Relaxed surfaces of Bi2Pb3Te6 (P3112)

Miller indices refer to the conventional cell with roughly a = 7.8 Å, c = 22.0 Å. A slab's termination, or an adsorbate's site, needn't be the most stable one. Unless it was free, the lattice is the bulk crystal's, which may come from another functional.

A (11-20) slab (18 Bi, 27 Pb and 54 Te atoms), relaxed in r2SCAN+rVV10 with the first 33 atoms held:
99
Lattice="13.5462 0 0 0 22.0131 0 0 0 27.5208" pbc="T T F"
Pb 9.698 11.007 12.315
Te 9.798 5.577 12.45
Pb 0.742 11.007 12.446
Bi 0.776 0 12.504
Te 0.755 5.582 12.451
Te 5.285 5.586 12.468
Pb 5.315 11.007 12.546
Te 0.741 16.431 12.46
Te 5.262 16.427 12.481
Te 9.764 16.436 12.47
Bi 9.859 0 12.594
Bi 3.086 7.338 13.637
Bi 7.549 7.338 13.727
Pb 12.089 18.344 13.685
Te 3.025 1.761 13.782
Te 7.528 1.755 13.78
Te 12.058 1.752 13.764
Te 2.991 12.915 13.762
Te 7.514 12.92 13.772
Te 12.036 12.924 13.751
Pb 7.515 18.344 13.785
Pb 2.924 18.344 13.916
Pb 0.924 3.669 15.071
Pb 5.288 3.669 15.071
Pb 9.688 3.669 15.071
Te 0.757 9.099 15.051
Te 5.278 9.093 15.063
Te 9.771 9.089 15.058
Bi 0.602 14.675 15.071
Bi 5.222 14.675 15.071
Te 0.757 20.252 15.091
Te 5.278 20.258 15.079
Te 9.771 20.262 15.084
Te 9.755 9.077 7.232
Te 0.779 9.091 7.265
Te 5.299 20.19 7.378
Te 12.114 5.533 8.47
Te 7.486 16.409 8.501
Pb 12.085 10.798 8.611
Te 12.037 16.392 8.611
Pb 2.704 10.969 8.713
Pb 7.619 10.982 8.695
Bi 3.278 21.877 8.836
Bi 7.338 21.949 8.853
Bi 10.002 7.385 9.515
Te 5.285 1.864 9.579
Bi 0.577 7.391 9.663
Te 9.73 12.884 9.794
Pb 5.467 18.27 9.798
Te 9.751 1.691 9.931
Te 0.671 12.818 9.891
Te 5.272 12.822 9.878
Pb 9.74 18.039 9.865
Te 0.754 1.706 9.982
Pb 0.529 18.164 9.963
Bi 7.293 14.677 10.879
Pb 12.048 3.62 11.077
Te 3.047 9.073 11.084
Te 7.526 9.108 11.102
Bi 11.995 14.747 11.125
Te 12.024 8.948 11.163
Te 12.117 20.21 11.169
Te 3.086 20.309 11.243
Te 7.385 20.268 11.245
Pb 2.825 3.588 11.343
Pb 7.758 3.582 11.327
Pb 2.869 11.097 16.201
Pb 7.492 11.06 16.151
Te 7.705 16.367 16.28
Te 11.927 16.359 16.338
Te 3.043 5.597 16.371
Te 7.523 5.591 16.38
Te 12.07 5.753 16.353
Pb 12.162 10.983 16.371
Te 2.914 16.465 16.403
Bi 3.054 0.05 16.706
Bi 7.594 21.993 16.676
Te 0.714 12.949 17.576
Te 5.317 13.014 17.638
Pb 0.942 18.523 17.554
Pb 5.286 18.607 17.641
Te 5.308 1.767 17.705
Te 9.769 1.845 17.716
Te 0.849 1.872 17.719
Bi 0.583 7.342 17.802
Bi 10.01 7.376 17.762
Pb 9.544 18.42 17.808
Te 9.708 12.693 18.111
Bi 7.617 14.666 18.661
Bi 11.7 14.779 18.747
Pb 2.811 3.803 18.876
Pb 7.828 3.786 18.884
Pb 12.063 4 18.983
Te 12.072 9.177 18.992
Te 3.022 20.246 19.004
Te 7.504 20.257 19.064
Te 0.775 5.649 20.241
Te 9.82 5.656 20.226
Te 9.758 16.495 20.176

A (10-13) slab (18 Bi, 27 Pb and 54 Te atoms), relaxed in r2SCAN+rVV10 with the first 42 atoms held:
99
Lattice="7.8209 0 0 3.9104 29.9575 0 0 0 29.3908" pbc="T T F"
Te 0.02 0.018 11.874
Te 9.112 10.006 11.879
Te 2.611 19.982 11.89
Pb 7.821 7.081 12.227
Pb 9.207 17.085 12.207
Pb 10.346 27.071 12.207
Te 6.532 4.144 12.596
Te 7.808 14.104 12.609
Te 9.13 24.092 12.621
Bi 5.254 1.324 13.054
Bi 6.477 11.31 13.054
Bi 7.821 21.178 13.182
Te 5.218 8.488 13.53
Te 6.5 18.458 13.546
Te 7.829 28.451 13.533
Pb 3.91 5.471 13.971
Pb 5.065 15.463 13.964
Pb 6.666 25.449 13.964
Te 2.62 2.6 14.26
Te 3.89 12.591 14.262
Te 5.21 22.562 14.271
Bi 3.91 19.717 14.764
Te 1.289 6.948 15.184
Te 2.601 16.91 15.209
Te 3.924 26.908 15.21
Pb 7.821 4.121 15.434
Pb 9.107 13.983 15.567
Pb 10.446 23.969 15.567
Te 6.514 1.076 15.906
Te 7.813 11.059 15.914
Te 9.141 21.032 15.922
Bi 6.387 8.283 16.334
Bi 9.255 28.254 16.334
Te 5.201 5.412 16.856
Te 6.522 15.388 16.867
Te 7.841 25.381 16.85
Pb 3.91 2.487 17.204
Pb 5.296 12.491 17.184
Pb 6.435 22.477 17.184
Te 3.897 9.51 17.586
Te 5.22 19.498 17.598
Te 6.532 29.507 17.573
Pb 2.47 1.586 7.471
Pb 3.684 11.585 7.486
Te 2.639 8.742 7.63
Te 5.231 28.791 7.636
Te 3.96 18.737 7.695
Bi 2.652 16.264 8.302
Bi 1.175 5.954 8.409
Te 10.354 23.048 8.404
Bi 3.769 25.71 8.393
Te 7.883 3.059 8.52
Te 9.145 13.002 8.534
Pb 6.7 0.042 9.031
Pb 7.93 10.024 9.029
Pb 9.175 20.002 9.055
Te 9.142 27.145 9.111
Te 7.872 17.192 9.237
Te 6.528 7.126 9.268
Bi 8.02 24.07 9.874
Te 3.883 1.592 10.147
Te 5.188 11.584 10.12
Te 6.585 21.492 10.209
Pb 3.889 8.79 10.499
Pb 5.232 18.679 10.596
Pb 6.48 28.554 10.552
Te 2.683 5.648 10.861
Te 3.998 15.658 10.887
Te 5.185 25.65 10.904
Bi 1.37 2.857 11.416
Bi 2.456 12.899 11.37
Bi 2.538 6.696 18.176
Bi 5.23 26.658 18.336
Bi 3.712 16.591 18.399
Te 1.209 3.897 18.537
Te 2.59 13.808 18.451
Te 3.847 23.822 18.51
Pb 7.81 0.71 18.977
Pb 10.466 20.613 19.023
Pb 8.957 10.964 19.125
Te 7.787 7.966 19.21
Te 10.394 27.931 19.154
Bi 7.562 15.169 19.602
Te 9.259 17.838 19.811
Te 5.156 2.388 20.052
Te 6.445 12.35 20.128
Te 7.838 22.349 20.11
Pb 4.955 9.499 20.447
Pb 7.63 29.33 20.424
Pb 6.384 19.451 20.457
Te 3.787 6.549 20.922
Te 5.228 16.441 20.921
Bi 2.587 3.315 21.046
Bi 5.351 23.394 21.041
Te 6.247 26.53 21.006
Te 1.276 0.776 21.735
Te 2.532 10.703 21.829
Te 3.971 20.807 21.752
Pb 1.365 7.994 21.971
